Relaxed crystal structures

HfNiP (P63/mmc), relaxed in r2SCAN:
{"group": "P6_3/mmc", "cell": {"a": 3.704, "c": 7.242}, "sites": [["Hf", "2a", 0, 0, 0], ["Ni", "2c", "1/3", "2/3", 0.25], ["P", "2d", "1/3", "2/3", 0.75]]}

TiNiP (P63/mmc), no spin, relaxed in r2SCAN:
{"group": "P6_3/mmc", "cell": {"a": 3.661, "c": 6.778}, "sites": [["Ti", "2a", 0, 0, 0], ["Ni", "2c", "1/3", "2/3", 0.25], ["P", "2d", "1/3", "2/3", 0.75]]}

NbCoP (P63/mmc), relaxed in r2SCAN:
{"group": "P6_3/mmc", "cell": {"a": 3.646, "c": 6.956}, "sites": [["Nb", "2a", 0, 0, 0], ["Co", "2c", "1/3", "2/3", 0.25], ["P", "2d", "1/3", "2/3", 0.75]]}

ZrBeP (P63/mmc), no spin, relaxed in r2SCAN:
{"group": "P6_3/mmc", "cell": {"a": 3.629, "c": 7.201}, "sites": [["Zr", "2a", 0, 0, 0], ["Be", "2c", "1/3", "2/3", 0.25], ["P", "2d", "1/3", "2/3", 0.75]]}

CeCoP (P63/mmc), relaxed in r2SCAN:
{"group": "P6_3/mmc", "cell": {"a": 3.933, "c": 7.806}, "sites": [["Ce", "2a", 0, 0, 0], ["Co", "2c", "1/3", "2/3", 0.25], ["P", "2d", "1/3", "2/3", 0.75]]}

CeCoP (P63/mmc), no spin, relaxed in r2SCAN:
{"group": "P6_3/mmc", "cell": {"a": 3.927, "c": 7.698}, "sites": [["Ce", "2a", 0, 0, 0], ["Co", "2c", "1/3", "2/3", 0.25], ["P", "2d", "1/3", "2/3", 0.75]]}

CePtP (P63/mmc), relaxed in r2SCAN:
{"group": "P6_3/mmc", "cell": {"a": 4.187, "c": 8.085}, "sites": [["Ce", "2a", 0, 0, 0], ["Pt", "2c", "1/3", "2/3", 0.25], ["P", "2d", "1/3", "2/3", 0.75]]}

ZrPdP (P63/mmc), relaxed in r2SCAN:
{"group": "P6_3/mmc", "cell": {"a": 3.992, "c": 7.305}, "sites": [["Zr", "2a", 0, 0, 0], ["Pd", "2c", "1/3", "2/3", 0.25], ["P", "2d", "1/3", "2/3", 0.75]]}
